Relaxed crystal structures

MgCoGa2 (P21/c), relaxed in PBEsol:
{"group": "P2_1/c", "cell": {"a": 5.096, "b": 7.148, "c": 7.957, "beta": 125.46}, "sites": [["Mg", "4e", 0.181, 0.0436, 0.2971], ["Co", "4e", 0.2916, 0.1044, 0.6944], ["Ga", "4e", 0.2161, 0.7217, 0.0784], ["Ga", "4e", 0.3869, 0.141, 0.0346]]}

ZrCoGe2 (P4/nmm), relaxed in r2SCAN:
{"group": "P4/nmm", "origin": 2, "cell": {"a": 3.796, "c": 8.966}, "sites": [["Zr", "2c", 0.25, 0.25, 0.2539], ["Co", "2a", 0.75, 0.25, 0], ["Ge", "2b", 0.75, 0.25, 0.5], ["Ge", "2c", 0.25, 0.25, 0.8445]]}

ZrCoGe2 (Pbam), relaxed in r2SCAN:
{"group": "Pbam", "cell": {"a": 9.246, "b": 10.233, "c": 7.836}, "sites": [["Zr", "8i", 0.3254, 0.4481, 0.2517], ["Zr", "4h", 0.3315, 0.181, 0.5], ["Co", "8i", 0.09, 0.2462, 0.2505], ["Co", "4f", 0, 0.5, 0.2532], ["Ge", "8i", 0.3404, 0.1785, 0.1555], ["Ge", "4h", 0.1237, 0.3963, 0.5], ["Ge", "4h", 0.0399, 0.1177, 0.5], ["Ge", "4g", 0.1194, 0.3977, 0], ["Ge", "4g", 0.0443, 0.1183, 0]]}

TaCoNi2 (Pmmn), relaxed in r2SCAN:
{"group": "Pmmn", "origin": 2, "cell": {"a": 5.089, "b": 4.171, "c": 4.547}, "sites": [["Ta", "2a", 0.25, 0.25, 0.6495], ["Co", "2b", 0.25, 0.75, 0.3119], ["Ni", "4f", 0.003, 0.25, 0.1569]]}

HfCoGe2 (P4/nmm), relaxed in r2SCAN:
{"group": "P4/nmm", "origin": 2, "cell": {"a": 3.821, "c": 8.645}, "sites": [["Hf", "2c", 0.25, 0.25, 0.2483], ["Co", "2a", 0.75, 0.25, 0], ["Ge", "2b", 0.75, 0.25, 0.5], ["Ge", "2c", 0.25, 0.25, 0.8423]]}

HfCoGe2 (Pbam), relaxed in r2SCAN:
{"group": "Pbam", "cell": {"a": 9.147, "b": 10.157, "c": 7.804}, "sites": [["Hf", "8i", 0.3261, 0.4484, 0.2531], ["Hf", "4h", 0.3322, 0.1811, 0.5], ["Co", "8i", 0.0916, 0.2462, 0.2506], ["Co", "4f", 0, 0.5, 0.2542], ["Ge", "8i", 0.3403, 0.1789, 0.156], ["Ge", "4h", 0.125, 0.3968, 0.5], ["Ge", "4h", 0.0402, 0.1179, 0.5], ["Ge", "4g", 0.122, 0.3985, 0], ["Ge", "4g", 0.0446, 0.1182, 0]]}
